Relaxed point defects in YF3 (Pnma)

Each is one defect in a periodic cell, named by the atoms that it adds and removes. Nearby atoms may have rearranged, and its site needn't be the most stable one. Unless it was free, the lattice is the bulk crystal's, which may come from another functional.

Pt in place of one Y atom (F72PtY23, charge +1), relaxed in r2SCAN:
96
Lattice="6.3779 -6.8623 4.3746 -6.3779 -6.8623 -4.3746 6.3779 0 -8.7491" pbc="T T T"
F 1.949 -6.129 -11.662
Y 2.334 -8.631 -10.676
F 1.08 -7.251 -9.387
F 3.071 -5.132 -9.086
Y 5.466 -8.618 -8.971
Y 5.549 -1.779 -9.012
Y 0.835 -5.118 -8.495
F 5.629 -13.007 -8.391
F 3.256 -8.538 -8.399
F 5.309 -6.446 -8.278
F 5.016 -10.572 -8.199
F -1.04 -6.462 -8.224
F 5.352 -3.895 -8.239
F 2.118 -10.719 -7.095
F 8.534 -6.451 -7.108
F 2.096 -6.42 -7.078
F 2.138 -3.859 -7.064
F 8.487 -3.894 -7.114
F 8.716 -10.638 -6.964
F 0.14 -8.568 -6.987
F 6.539 -1.706 -6.999
F 6.5 -8.577 -6.917
Y 4.068 -11.941 -6.837
Y 4.023 -5.162 -6.825
Y 2.32 -8.558 -6.304
Y 8.74 -8.58 -6.276
Y 2.357 -1.707 -6.326
F -0.171 -5.157 -6.169
F 6.246 -5.182 -6.208
F 4.322 -0.434 -6.182
F 4.23 -7.297 -6.066
F 4.265 -2.998 -6.069
F 6.08 -11.94 -6
F -2.16 -7.294 -6.022
F 4.162 -9.834 -5.947
F 1.031 -9.848 -4.913
F 7.45 -9.828 -4.859
F 1.009 -7.313 -4.865
F 7.452 -7.289 -4.889
F -3.466 -5.075 -4.907
F 1.065 -2.995 -4.884
F 7.423 -3.006 -4.935
F -5.217 -7.372 -4.838
F 3.039 -5.181 -4.754
F 9.405 -5.181 -4.809
F 3.089 -12.03 -4.747
Y 5.544 -8.569 -4.66
Y 5.564 -1.704 -4.688
Y -0.862 -8.581 -4.598
Y 0.871 -12.01 -4.201
Y 0.823 -5.164 -4.125
Y 7.22 -5.155 -4.114
F 3.359 -1.687 -4.056
F -3.067 -8.57 -3.979
F 9.745 -8.585 -4.01
F 3.33 -8.52 -3.942
F 5.322 -6.43 -3.872
F 5.315 -3.862 -3.868
F -1.02 -10.759 -3.81
F 5.333 -10.686 -3.805
F -1.109 -6.423 -3.818
F -1.063 -3.877 -3.841
F 2.122 -13.305 -2.718
F 2.126 -10.708 -2.736
F 2.104 -6.443 -2.666
F 8.536 -6.408 -2.703
F 2.158 -3.885 -2.744
Y 4.051 -12.014 -2.567
F 6.517 -8.565 -2.557
F 0.187 -1.671 -2.557
F 0.136 -8.676 -2.458
Y 4.03 -5.176 -2.489
Y -2.315 -5.083 -2.358
Y 2.403 -1.777 -2.02
Y 2.387 -8.585 -1.918
F 0.025 -11.977 -1.817
F -0.103 -5.171 -1.797
F 6.23 -5.16 -1.828
F -2.162 -9.861 -1.72
F -2.288 -7.26 -1.697
F 4.261 -7.296 -1.651
F -1.992 -2.952 -1.661
F 4.233 -9.89 -1.639
F 4.261 -3.019 -1.645
F 1.075 -2.999 -0.558
F 1.059 -7.469 -0.455
F 7.453 -7.299 -0.538
F 3.062 -5.167 -0.383
Y 5.557 -8.585 -0.276
Pt 1.029 -12.31 -0.159
F 0.964 -10.323 -0.212
Y 0.842 -5.205 0.26
F 3.346 -8.574 0.377
F 5.371 -6.424 0.574
Y 3.99 -5.158 1.888
F 4.293 -7.257 2.774

Pt in place of one Y atom (F72PtY23, charge +3), loosely relaxed in r2SCAN:
96
Lattice="6.3779 -6.8623 4.3746 -6.3779 -6.8623 -4.3746 6.3779 0 -8.7491" pbc="T T T"
F 1.105 -6.242 -11.959
Y 2.336 -8.704 -10.623
F 1.087 -7.266 -9.392
F 2.929 -5.14 -9.278
Y 5.498 -8.428 -9.046
Y 5.532 -1.77 -8.977
F 3.337 -8.597 -8.392
Y 0.836 -5.154 -8.419
F 5.269 -6.363 -8.339
F 5.279 -3.913 -8.292
F 5.65 -10.827 -8.173
F -1.033 -6.477 -8.158
F 8.446 -10.771 -7.123
F 6.576 -8.555 -7.051
F 2.174 -6.442 -7.114
F 8.555 -6.411 -7.057
F 2.166 -3.876 -7.101
F 2.12 -10.753 -7.029
F 8.565 -3.904 -7.041
F 0.15 -8.572 -6.95
F 6.541 -1.815 -6.935
Y 4.02 -12.036 -6.84
Y 4.05 -5.14 -6.781
Y 2.358 -8.582 -6.31
Y 2.339 -1.737 -6.311
Y 8.739 -8.49 -6.241
F -0.153 -5.138 -6.18
F 6.269 -5.149 -6.219
F 4.296 -9.855 -6.145
F 4.294 -7.304 -6.1
F 4.264 -2.983 -6.065
F -2.167 -7.267 -5.972
F 4.216 -0.435 -5.967
F 6.069 -11.983 -5.948
F 7.425 -9.864 -4.959
F 1.06 -9.825 -4.89
F 1.052 -7.288 -4.901
F 7.413 -7.275 -4.91
F 1.032 -3.004 -4.923
F 3.059 -5.143 -4.774
F 7.446 -3.021 -4.844
F 3.129 -11.989 -4.738
Y 5.552 -8.582 -4.695
F -3.499 -5.207 -4.663
F 9.468 -5.102 -4.733
Y -0.84 -8.562 -4.614
Y 5.558 -1.725 -4.642
Y 0.921 -12.014 -4.234
F 3.348 -8.589 -4.06
Y 7.212 -5.156 -4.085
Y 0.867 -5.14 -4.146
F 9.648 -8.594 -4.023
F 3.35 -1.744 -3.985
F -3.054 -8.563 -3.913
F 5.305 -6.438 -3.856
F 5.315 -3.866 -3.856
F 5.313 -10.701 -3.817
F 11.462 -6.598 -3.783
F -1.069 -6.392 -3.82
F -1.07 -3.869 -3.841
F -0.91 -10.751 -3.679
F 2.135 -13.3 -2.752
F 2.097 -10.735 -2.697
F 2.173 -6.408 -2.747
F 8.503 -6.439 -2.7
F 2.17 -3.862 -2.743
F 6.495 -8.601 -2.602
F 0.15 -1.808 -2.573
Y 4.017 -12.027 -2.514
F 0.106 -8.493 -2.516
Y 4.043 -5.13 -2.457
Y -2.163 -5.098 -2.314
Y 2.403 -8.498 -2.043
Y 2.383 -1.756 -1.932
F -0.043 -5.153 -1.811
F 6.238 -5.147 -1.825
F -2.332 -7.246 -1.723
F -2.19 -2.977 -1.682
F -2.061 -9.89 -1.568
F 4.18 -9.882 -1.629
F 4.261 -7.279 -1.621
F 4.275 -3.014 -1.582
F 0.091 -12.108 -1.399
F 1.08 -9.765 -0.616
F 7.428 -7.324 -0.562
F 1.018 -0.621 -0.613
F 1.088 -7.278 -0.537
F 1.095 -3.079 -0.518
Y 5.528 -8.576 -0.257
F 3.128 -5.152 -0.332
Pt 1.054 -11.522 0.16
Y 0.887 -5.147 0.302
F 3.311 -8.596 0.424
F 5.46 -6.408 0.658
Y 4.056 -5.158 1.929
F 4.299 -7.283 2.721

Pt in place of one Y atom (F72PtY23, charge -1, atomic moments summing to 2 μB), relaxed in r2SCAN:
96
Lattice="6.3779 -6.8623 4.3746 -6.3779 -6.8623 -4.3746 6.3779 0 -8.7491" pbc="T T T"
F 2.218 -6.494 -11.382
Y 2.348 -8.562 -10.666
F 1.05 -7.316 -9.229
F 3.058 -5.15 -9.097
Y 5.533 -8.583 -9.003
Y 5.536 -1.674 -9.001
Y 0.83 -5.155 -8.47
F 3.332 -8.578 -8.357
F 5.361 -10.767 -8.285
F -1.052 -6.458 -8.153
F 5.321 -6.428 -8.199
F 5.314 -3.856 -8.206
F 8.521 -10.755 -7.092
F 2.162 -10.733 -7.091
F 2.134 -6.436 -7.067
F 8.492 -6.437 -7.114
F 2.121 -3.863 -7.072
F 8.503 -3.861 -7.104
Y 4.098 -12.023 -6.868
F 0.141 -8.599 -6.925
F 6.508 -8.563 -6.933
F 6.493 -1.739 -6.901
Y 4.016 -5.14 -6.834
Y 2.359 -8.59 -6.292
Y 8.731 -8.607 -6.308
Y 2.35 -1.711 -6.294
F -0.146 -5.143 -6.152
F 6.227 -5.14 -6.164
F 4.268 -9.841 -6.061
F 6.085 -12.027 -5.967
F -2.138 -7.301 -6.016
F 4.24 -7.287 -6.028
F 4.226 -3.001 -6.022
F 4.209 -0.447 -5.972
F 1.068 -9.869 -4.902
F 7.431 -9.865 -4.904
F -5.335 -7.321 -4.856
F 1.068 -7.3 -4.896
F 7.44 -7.297 -4.91
F 1.052 -2.991 -4.903
F 7.438 -3.002 -4.885
F -3.198 -5.193 -4.751
F 3.046 -5.134 -4.753
F 9.387 -5.136 -4.819
F 3.061 -11.992 -4.748
Y -0.832 -8.58 -4.65
Y 5.554 -8.58 -4.659
Y 5.538 -1.715 -4.637
Y 0.842 -12.01 -4.113
Y 0.823 -5.135 -4.091
Y 7.232 -5.146 -4.1
F -3.032 -8.606 -3.987
F 3.335 -8.584 -4.006
F 9.675 -8.605 -3.995
F 3.326 -1.733 -3.954
F -1.065 -10.728 -3.879
F 5.327 -6.426 -3.853
F 5.327 -10.692 -3.793
F 11.529 -6.529 -3.837
F -1.029 -6.446 -3.829
F -1.051 -3.855 -3.84
F 5.325 -3.864 -3.85
F 2.144 -13.289 -2.716
F 2.125 -10.715 -2.694
F 2.145 -6.414 -2.731
F 8.53 -6.43 -2.725
F 2.126 -3.857 -2.704
F 0.164 -8.605 -2.599
F 6.52 -8.562 -2.574
F 0.15 -1.695 -2.59
Y 4.028 -12.005 -2.47
Y -2.389 -5.171 -2.463
Y 4.028 -5.128 -2.466
F -0.147 -12.059 -1.932
Y 2.359 -8.541 -1.945
Y 2.337 -1.696 -1.879
F -0.148 -5.133 -1.804
F 6.244 -5.14 -1.817
F -2.137 -9.867 -1.67
F 4.225 -9.844 -1.65
F 4.247 -7.285 -1.686
F -2.139 -3.001 -1.655
F 4.24 -2.997 -1.668
F -2.072 -7.319 -1.641
F 1.031 -7.247 -0.569
F 1.107 -9.699 -0.486
F 7.437 -7.288 -0.533
F 1.039 -2.998 -0.525
F 3.037 -5.143 -0.4
Y 5.539 -8.578 -0.27
Pt 0.988 -11.823 -0.055
Y 0.816 -5.132 0.265
F 3.345 -8.553 0.382
F 5.302 -6.428 0.472
Y 4.007 -5.153 1.893
F 4.223 -7.307 2.668

Pt in place of one Y atom (F72PtY23, charge -3), loosely relaxed in r2SCAN:
96
Lattice="6.3779 -6.8623 4.3746 -6.3779 -6.8623 -4.3746 6.3779 0 -8.7491" pbc="T T T"
F 2.16 -6.465 -11.366
Y 2.304 -8.504 -10.694
F 1.015 -7.314 -9.22
Y 5.583 -8.564 -9.077
F 3.049 -5.141 -9.087
Y 5.563 -1.702 -9.048
Y 0.81 -5.147 -8.507
F 3.322 -8.506 -8.345
F 5.317 -6.412 -8.201
F 5.309 -3.85 -8.208
F -1.036 -6.46 -8.107
F 5.223 -10.454 -7.942
F 2.154 -10.728 -7.106
F 2.099 -6.423 -7.079
F 8.497 -6.434 -7.111
F 2.096 -3.876 -7.096
F 8.499 -3.868 -7.1
F 8.55 -10.677 -6.97
Y 4.072 -12.053 -6.866
F 0.14 -8.631 -6.931
F 6.453 -8.446 -6.88
Y 3.994 -5.145 -6.869
F 6.463 -1.79 -6.88
Y 2.347 -1.735 -6.359
Y 2.353 -8.578 -6.314
Y 8.71 -8.617 -6.343
F 6.199 -5.131 -6.159
F -0.114 -5.14 -6.127
F 6.038 -12.064 -5.965
F -2.06 -7.347 -5.972
F 4.197 -7.26 -6.016
F 4.205 -3.006 -6.048
F 4.172 -9.832 -5.924
F 4.092 -0.449 -5.807
F 1.086 -9.868 -4.911
F 7.356 -9.852 -4.895
F 1.071 -7.31 -4.911
F 7.434 -7.289 -4.883
F 1.095 -2.993 -4.932
F 7.43 -2.993 -4.876
F 3.075 -11.951 -4.82
F 3.039 -5.132 -4.778
F 9.327 -5.141 -4.798
Y 5.52 -8.567 -4.659
F -3.061 -5.165 -4.725
Y -0.807 -8.6 -4.607
Y 5.514 -1.722 -4.625
Y 0.932 -12.04 -4.192
F 9.6 -8.703 -4.061
Y 0.831 -5.134 -4.066
Y 7.213 -5.14 -4.117
F -3.013 -8.61 -3.986
F 3.32 -8.552 -3.963
F 5.314 -6.417 -3.87
F 5.307 -3.869 -3.855
F -0.995 -3.828 -3.861
F 3.389 -1.861 -3.882
F -0.968 -10.743 -3.783
F 5.323 -10.699 -3.756
F -0.976 -6.47 -3.806
F 11.316 -6.819 -3.617
F 2.383 -13.384 -2.86
F 2.155 -6.429 -2.755
F 2.149 -10.736 -2.692
F 8.507 -6.438 -2.73
F 2.155 -3.865 -2.713
F 0.183 -8.607 -2.559
F 6.511 -8.551 -2.577
Y -2.472 -5.137 -2.556
F 0.211 -1.71 -2.64
Y 4.022 -5.148 -2.458
Y 4.05 -12.008 -2.369
F 0.21 -12.641 -2.239
Y 2.375 -8.57 -1.878
F 6.269 -5.135 -1.863
Y 2.381 -1.701 -1.853
F -0.164 -5.101 -1.824
F -2.261 -9.741 -1.693
F -2.083 -7.257 -1.658
F 4.257 -7.304 -1.747
F -2.062 -2.986 -1.699
F 4.255 -9.827 -1.634
F 4.285 -3.055 -1.596
Pt -0.322 -11.571 -0.663
F 7.481 -7.31 -0.561
F 1.029 -7.133 -0.629
F 1.057 -3.064 -0.557
F 1.078 -0.611 -0.471
F 3.01 -5.137 -0.446
F 1.252 -9.471 -0.275
Y 5.574 -8.558 -0.282
F 5.255 -6.401 0.308
Y 0.823 -5.124 0.273
F 3.451 -8.483 0.4
Y 4.075 -5.142 1.961
F 4.24 -7.316 2.665

Pt in place of one Y atom (F72PtY23, charge -2, atomic moments summing to 1 μB), loosely relaxed in r2SCAN:
96
Lattice="6.3779 -6.8623 4.3746 -6.3779 -6.8623 -4.3746 6.3779 0 -8.7491" pbc="T T T"
F 2.242 -6.467 -11.397
Y 2.345 -8.529 -10.677
F 1.025 -7.292 -9.247
F 3.055 -5.141 -9.073
Y 5.52 -8.627 -9.001
Y 5.522 -1.657 -9
Y 0.809 -5.142 -8.471
F 3.275 -8.522 -8.384
F 5.042 -10.59 -8.215
F 5.309 -6.434 -8.189
F 5.31 -3.85 -8.189
F -1.064 -6.454 -8.134
F 2.158 -10.721 -7.126
F 2.114 -6.424 -7.067
F 8.462 -6.444 -7.134
F 2.113 -3.859 -7.067
F 8.462 -3.838 -7.135
F 8.623 -10.677 -7.024
Y 4.104 -12.002 -6.858
F 0.136 -8.595 -6.936
F 6.484 -8.564 -6.91
F 6.482 -1.719 -6.909
Y 4.003 -5.142 -6.843
Y 2.355 -8.586 -6.306
Y 8.723 -8.617 -6.302
Y 2.353 -1.699 -6.305
F 6.207 -5.142 -6.161
F -0.131 -5.142 -6.136
F 4.204 -9.83 -5.959
F -2.13 -7.312 -6.004
F 4.219 -7.283 -6.023
F 4.218 -3 -6.024
F 4.203 -0.453 -5.958
F 6.068 -12.004 -5.95
F 1.064 -9.872 -4.927
F 7.403 -9.855 -4.873
F 1.09 -7.312 -4.914
F 7.42 -7.297 -4.904
F 9.313 -5.141 -4.897
F 1.089 -2.973 -4.914
F 7.419 -2.987 -4.904
F 3.024 -12.004 -4.785
F -5.328 -7.341 -4.841
F -2.792 -5.144 -4.661
F 3.054 -5.142 -4.747
Y -0.826 -8.58 -4.645
Y 5.528 -8.578 -4.638
Y 5.529 -1.708 -4.638
Y 0.836 -12.003 -4.12
Y 0.845 -5.141 -4.094
Y 7.219 -5.141 -4.112
F -1.102 -10.72 -3.966
F -3.046 -8.6 -4.01
F 9.654 -8.623 -4.008
F 3.328 -8.546 -3.951
F 3.328 -1.738 -3.951
F 5.317 -6.423 -3.855
F 5.316 -3.861 -3.855
F 5.314 -10.694 -3.759
F 11.421 -6.554 -3.84
F -0.92 -6.493 -3.758
F -0.921 -3.791 -3.756
F 8.536 -6.425 -2.751
F 2.159 -13.312 -2.741
F 2.158 -10.696 -2.741
F 2.13 -6.421 -2.707
F 2.131 -3.863 -2.707
F 0.18 -8.659 -2.604
F 6.514 -8.551 -2.562
F 0.18 -1.621 -2.604
Y -2.366 -5.142 -2.464
Y 4.031 -5.142 -2.465
Y 4.016 -12.004 -2.418
F -0.235 -12.005 -2.07
Y 2.344 -8.58 -1.885
Y 2.343 -1.705 -1.884
F -0.141 -5.142 -1.763
F 6.253 -5.142 -1.837
F -2.164 -9.85 -1.741
F 4.238 -7.29 -1.695
F 4.238 -2.995 -1.695
F 4.247 -9.836 -1.628
F -2.067 -7.321 -1.641
F -2.066 -2.962 -1.639
F 1.015 -7.289 -0.551
F 7.441 -7.273 -0.552
F 1.013 -2.995 -0.552
F 1.048 -9.804 -0.468
F 3.012 -5.142 -0.407
Y 5.552 -8.568 -0.271
Pt 1.025 -12.002 -0.235
Y 0.79 -5.141 0.267
F 3.334 -8.545 0.366
F 5.275 -6.426 0.408
Y 3.974 -5.141 1.852
F 4.214 -7.295 2.635

Pt in place of one Y atom (F72PtY23, atomic moments summing to 1 μB), loosely relaxed in r2SCAN:
96
Lattice="6.3779 -6.8623 4.3746 -6.3779 -6.8623 -4.3746 6.3779 0 -8.7491" pbc="T T T"
F 2.239 -6.505 -11.406
Y 2.353 -8.567 -10.663
F 1.054 -7.317 -9.233
F 3.036 -5.161 -9.108
Y 5.553 -8.497 -9.012
Y 5.55 -1.681 -8.998
Y 0.817 -5.165 -8.46
F 3.357 -8.572 -8.362
F 5.587 -10.857 -8.269
F -1.067 -6.466 -8.163
F 5.322 -6.398 -8.218
F 5.3 -3.853 -8.236
F 8.371 -10.873 -7.205
F 2.162 -10.743 -7.073
F 2.136 -6.434 -7.066
F 8.513 -6.407 -7.082
F 2.114 -3.862 -7.085
F 8.542 -3.863 -7.069
F 6.537 -8.543 -6.965
Y 4.091 -12.064 -6.854
F 0.136 -8.589 -6.93
F 6.505 -1.76 -6.898
Y 4.019 -5.133 -6.824
Y 2.359 -8.586 -6.309
Y 8.733 -8.546 -6.286
Y 2.331 -1.725 -6.296
F -0.172 -5.144 -6.168
F 6.242 -5.124 -6.178
F 4.306 -9.851 -6.137
F 6.083 -12.048 -5.965
F -2.168 -7.281 -6.007
F 4.254 -7.289 -6.048
F 4.226 -3 -6.038
F 4.192 -0.454 -5.972
F 7.442 -9.88 -4.959
F 1.067 -9.856 -4.914
F 1.056 -7.289 -4.894
F 7.437 -7.284 -4.906
F 1.01 -3.004 -4.9
F 7.453 -3.002 -4.869
F 3.09 -11.977 -4.753
F -3.494 -5.247 -4.843
F 3.032 -5.12 -4.766
F 9.442 -5.128 -4.764
Y -0.834 -8.573 -4.654
Y 5.559 -8.583 -4.679
Y 5.535 -1.72 -4.643
Y 0.872 -12.013 -4.171
Y 0.801 -5.132 -4.102
Y 7.227 -5.139 -4.096
F -3.001 -8.633 -3.953
F 3.345 -8.598 -4.048
F 9.667 -8.585 -4.001
F 3.321 -1.754 -3.961
F -1.089 -6.423 -3.853
F 5.319 -6.425 -3.855
F -1.139 -3.89 -3.864
F 5.324 -3.863 -3.856
F -0.987 -10.738 -3.771
F 5.317 -10.688 -3.814
F 11.571 -6.538 -3.813
F 2.134 -13.301 -2.775
F 2.155 -6.399 -2.754
F 2.095 -10.714 -2.711
F 8.511 -6.428 -2.707
F 2.12 -3.861 -2.704
F 6.513 -8.583 -2.603
F 0.158 -8.547 -2.601
F 0.112 -1.763 -2.578
Y 4.014 -12.009 -2.515
Y 4.022 -5.117 -2.473
Y -2.373 -5.198 -2.408
Y 2.37 -8.502 -2.01
Y 2.332 -1.704 -1.89
F -0.153 -5.129 -1.815
F 6.234 -5.133 -1.816
F -0.024 -12.098 -1.692
F 4.25 -7.27 -1.651
F -2.252 -3.038 -1.674
F -2.087 -9.886 -1.587
F 4.183 -9.855 -1.649
F -2.065 -7.313 -1.645
F 4.251 -3.007 -1.642
F 7.409 -7.308 -0.551
F 1.058 -7.196 -0.578
F 1.133 -9.6 -0.523
F 1.061 -3.022 -0.51
F 1.055 -0.514 -0.508
F 3.079 -5.135 -0.369
Y 5.513 -8.586 -0.25
Pt 0.988 -11.667 -0.01
Y 0.836 -5.111 0.279
F 3.341 -8.554 0.421
F 5.37 -6.409 0.577
Y 4.029 -5.144 1.926
F 4.238 -7.298 2.694

Pt in place of one Y atom (F72PtY23, charge +2, atomic moments summing to 0.9 μB), loosely relaxed in r2SCAN:
96
Lattice="6.3779 -6.8623 4.3746 -6.3779 -6.8623 -4.3746 6.3779 0 -8.7491" pbc="T T T"
F 1.903 -6.095 -11.651
Y 2.336 -8.648 -10.663
F 1.081 -7.242 -9.395
F 3.071 -5.132 -9.097
Y 5.469 -8.564 -8.996
Y 5.554 -1.793 -9.007
Y 0.849 -5.126 -8.469
F 5.637 -13.001 -8.368
F 3.255 -8.544 -8.403
F -1.043 -6.45 -8.253
F 5.313 -6.433 -8.287
F 5.011 -10.554 -8.178
F 5.358 -3.901 -8.248
F 2.109 -10.722 -7.094
F 8.542 -6.455 -7.102
F 2.108 -6.422 -7.078
F 2.144 -3.857 -7.075
F 8.501 -3.901 -7.104
F 8.738 -10.63 -6.973
F 0.139 -8.558 -7
F 6.555 -1.7 -7.006
F 6.508 -8.59 -6.939
Y 4.018 -11.969 -6.83
Y 4.03 -5.158 -6.819
Y 2.308 -8.555 -6.304
Y 8.757 -8.563 -6.265
Y 2.361 -1.714 -6.325
F -0.165 -5.161 -6.193
F 6.253 -5.185 -6.212
F 4.324 -0.431 -6.197
F 4.241 -7.31 -6.085
F 4.275 -2.993 -6.085
F 6.077 -11.917 -6.018
F 4.163 -9.848 -5.958
F -2.159 -7.292 -6.03
F 1.025 -9.846 -4.915
F 7.449 -9.844 -4.89
F -5.217 -7.363 -4.85
F 1.006 -7.315 -4.866
F 7.446 -7.293 -4.902
F -3.477 -5.085 -4.902
F 1.066 -2.998 -4.894
F 7.419 -3.012 -4.933
F 3.043 -5.183 -4.763
F 9.43 -5.181 -4.785
F 3.085 -12.025 -4.747
Y 5.544 -8.565 -4.666
Y 5.564 -1.706 -4.695
Y -0.867 -8.578 -4.595
Y 0.869 -12.013 -4.212
Y 0.83 -5.163 -4.142
Y 7.205 -5.155 -4.114
F 3.361 -1.685 -4.071
F -3.069 -8.561 -3.963
F 9.737 -8.59 -4.024
F 3.329 -8.527 -3.965
F 5.317 -6.435 -3.877
F 5.309 -3.86 -3.872
F -1.014 -10.762 -3.794
F 5.334 -10.689 -3.822
F -1.105 -6.422 -3.817
F -1.063 -3.884 -3.848
F 2.162 -3.889 -2.752
F 2.12 -13.304 -2.724
F 2.108 -10.707 -2.722
F 2.113 -6.444 -2.68
F 8.517 -6.418 -2.708
Y 4.045 -12.015 -2.568
F 6.522 -8.578 -2.578
F 0.189 -1.679 -2.556
Y 4.036 -5.17 -2.493
F 0.13 -8.68 -2.441
Y -2.284 -5.093 -2.349
Y 2.407 -1.782 -2.039
Y 2.389 -8.575 -1.939
F 0.029 -12.01 -1.801
F -0.087 -5.172 -1.8
F 6.23 -5.159 -1.835
F -2.145 -9.88 -1.687
F -2.292 -7.264 -1.697
F 4.263 -7.301 -1.652
F -1.989 -2.954 -1.67
F 4.229 -9.892 -1.647
F 4.261 -3.017 -1.637
F 1.089 -2.995 -0.555
F 1.072 -7.465 -0.459
F 7.448 -7.305 -0.548
F 3.071 -5.172 -0.383
Y 5.563 -8.594 -0.275
Pt 1.031 -12.321 -0.154
F 0.944 -10.376 -0.166
Y 0.858 -5.201 0.258
F 3.34 -8.587 0.378
F 5.374 -6.43 0.573
Y 3.996 -5.17 1.879
F 4.309 -7.254 2.785
